Relaxed structures: Fm-3m ThP(100) on Fm-3m TiC(100)

5 cells of ThP(100) on 9 of TiC(100), with [031] along [011]; the film is strained by −0.9% and −0.9% in the plane and +0.4% along its normal. The learned potential PET-MAD placed the film on the substrate, for up to three pairs of terminations. DFT then relaxed up to 6 Å on each side of the interface, with the rest of the substrate held and the rest of the film rigid, and the same atoms of each slab alone.

The interface (54 C, 20 P, 20 Th and 54 Ti atoms), relaxed in r2SCAN+rVV10:
148
Lattice="9.1767 0 0 0 9.1767 0 0 0 35.84" pbc="T T F"
C -0.001 0 6.749
C 3.058 0 6.749
C 6.117 0 6.749
C -0.001 3.059 6.749
C 3.058 3.059 6.749
C 6.117 3.059 6.749
C -0.001 6.118 6.749
C 3.058 6.118 6.749
C 6.117 6.118 6.749
Ti 1.528 1.53 6.849
Ti 4.587 1.53 6.849
Ti 7.646 1.53 6.849
Ti 1.528 4.589 6.849
Ti 4.587 4.589 6.849
Ti 7.646 4.589 6.849
Ti 1.528 7.648 6.849
Ti 4.587 7.648 6.849
Ti 7.646 7.648 6.849
Ti 3.058 0.002 8.938
Ti 6.117 0.002 8.938
Ti 9.176 0.002 8.938
C 1.528 1.529 8.922
C 4.587 1.529 8.922
C 7.645 1.529 8.922
Ti 3.058 3.061 8.938
Ti 6.117 3.061 8.938
Ti 9.176 3.061 8.938
C 1.528 4.588 8.922
C 4.587 4.588 8.922
C 7.645 4.588 8.922
Ti 3.058 6.12 8.938
Ti 6.117 6.12 8.938
Ti 9.176 6.12 8.938
C 1.528 7.647 8.922
C 4.587 7.647 8.922
C 7.645 7.647 8.922
C 0 -0.001 11.075
C 3.058 -0.001 11.075
C 6.117 -0.001 11.075
Ti 1.528 1.532 11.083
Ti 4.587 1.532 11.083
Ti 7.646 1.532 11.083
C 0 3.058 11.075
C 3.058 3.058 11.075
C 6.117 3.058 11.075
Ti 1.528 4.591 11.083
Ti 4.587 4.591 11.083
Ti 7.646 4.591 11.083
C 0 6.117 11.075
C 3.058 6.117 11.075
C 6.117 6.117 11.075
Ti 1.528 7.65 11.083
Ti 4.587 7.65 11.083
Ti 7.646 7.65 11.083
Ti 3.059 0.003 13.237
Ti 6.114 0 13.226
C 7.646 1.53 13.234
Ti 0.003 3.06 13.226
Ti 3.057 3.058 13.238
Ti 6.117 3.063 13.226
Ti 3.058 6.119 13.221
Ti 6.119 6.117 13.238
Ti 9.174 6.12 13.237
Ti 0 9.174 13.226
C 1.53 1.528 13.257
C 4.586 1.532 13.257
C 1.528 4.591 13.253
C 4.586 4.588 13.253
C 7.649 4.591 13.257
C 1.53 7.649 13.253
C 4.589 7.646 13.253
C 7.645 7.647 13.257
Ti 7.647 1.53 15.334
C 3.068 0.01 15.448
Ti 1.554 1.52 15.385
Ti 4.561 1.541 15.386
C 0.016 3.061 15.406
C 3.048 3.052 15.448
C 6.115 3.076 15.405
Ti 1.516 4.583 15.37
Ti 4.593 4.576 15.37
Ti 7.656 4.615 15.385
C 3.059 6.118 15.36
C 6.125 6.109 15.449
C 9.168 6.128 15.448
Ti 7.636 7.622 15.385
Ti 1.524 7.662 15.369
Ti 4.601 7.652 15.37
C 0.002 9.161 15.406
C 6.1 9.175 15.405
Ti 3.058 6.119 17.318
Ti 9.126 0.002 17.425
Ti 6.118 0.051 17.421
C 7.645 1.528 17.433
Ti 9.173 3.008 17.425
Ti 6.168 3.056 17.421
Ti 3.007 3.097 17.574
Ti 6.082 6.068 17.578
Ti 0.037 6.17 17.569
Ti 3.109 9.142 17.573
C 1.481 1.479 17.727
C 4.636 1.584 17.719
C 7.7 4.541 17.724
C 1.521 4.641 17.655
C 4.537 4.582 17.66
C 4.592 7.597 17.658
C 1.582 7.653 17.652
C 7.595 7.696 17.722
Th 3.068 6.145 20.115
Th 1.256 0.723 20.267
Th 4.877 2.389 20.264
Th 8.491 4.33 20.265
Th 6.825 7.951 20.265
P 2.193 3.404 20.447
P 5.805 5.267 20.449
P 0.33 7.019 20.445
P 3.944 8.88 20.446
P 7.657 1.556 20.455
P 3.068 6.143 23.162
P 1.235 0.637 23.262
Th 7.657 1.555 23.33
P 4.902 2.472 23.258
Th 2.154 3.387 23.32
P 8.574 4.31 23.261
Th 5.824 5.229 23.321
Th 0.313 7.058 23.32
P 6.739 7.977 23.26
Th 3.983 8.898 23.32
Th 1.234 0.637 26.225
P 7.657 1.554 26.235
Th 4.905 2.472 26.225
P 2.151 3.39 26.235
Th 8.576 4.307 26.225
P 5.821 5.225 26.235
Th 3.07 6.143 26.225
P 0.315 7.06 26.235
Th 6.74 7.978 26.225
P 3.986 8.896 26.235
Th 7.662 1.549 29.023
Th 2.156 3.384 29.023
Th 5.827 5.22 29.023
Th 0.321 7.055 29.023
Th 3.992 8.89 29.023
P 1.24 0.633 29.227
P 4.91 2.468 29.227
P 8.581 4.304 29.227
P 3.075 6.139 29.227
P 6.745 7.974 29.227

The strained slab of Fm-3m ThP(100) alone (20 P and 20 Th atoms), relaxed in r2SCAN+rVV10:
40
Lattice="9.1767 0 0 0 9.1767 0 0 0 22.4" pbc="T T F"
P 7.66 1.557 6.716
P 2.153 3.393 6.716
P 5.824 5.228 6.716
P 0.318 7.063 6.716
P 3.989 8.899 6.716
Th 1.236 0.64 6.933
Th 4.906 2.475 6.933
Th 8.577 4.311 6.933
Th 3.071 6.146 6.933
Th 6.742 7.981 6.933
P 1.234 0.641 9.741
Th 7.657 1.559 9.743
P 4.905 2.477 9.741
Th 2.151 3.394 9.743
P 8.575 4.312 9.741
Th 5.822 5.23 9.743
P 3.069 6.148 9.741
Th 0.316 7.065 9.743
P 6.74 7.983 9.741
Th 3.987 8.9 9.743
Th 1.234 0.642 12.652
P 7.656 1.56 12.662
Th 4.904 2.478 12.652
P 2.15 3.395 12.662
Th 8.575 4.313 12.652
P 5.821 5.231 12.662
Th 3.069 6.148 12.652
P 0.315 7.066 12.662
Th 6.74 7.984 12.652
P 3.985 8.901 12.662
Th 7.662 1.555 15.449
Th 2.156 3.39 15.449
Th 5.826 5.225 15.449
Th 0.32 7.061 15.449
Th 3.991 8.896 15.449
P 1.239 0.639 15.654
P 4.91 2.474 15.654
P 8.58 4.31 15.654
P 3.074 6.145 15.654
P 6.745 7.98 15.654
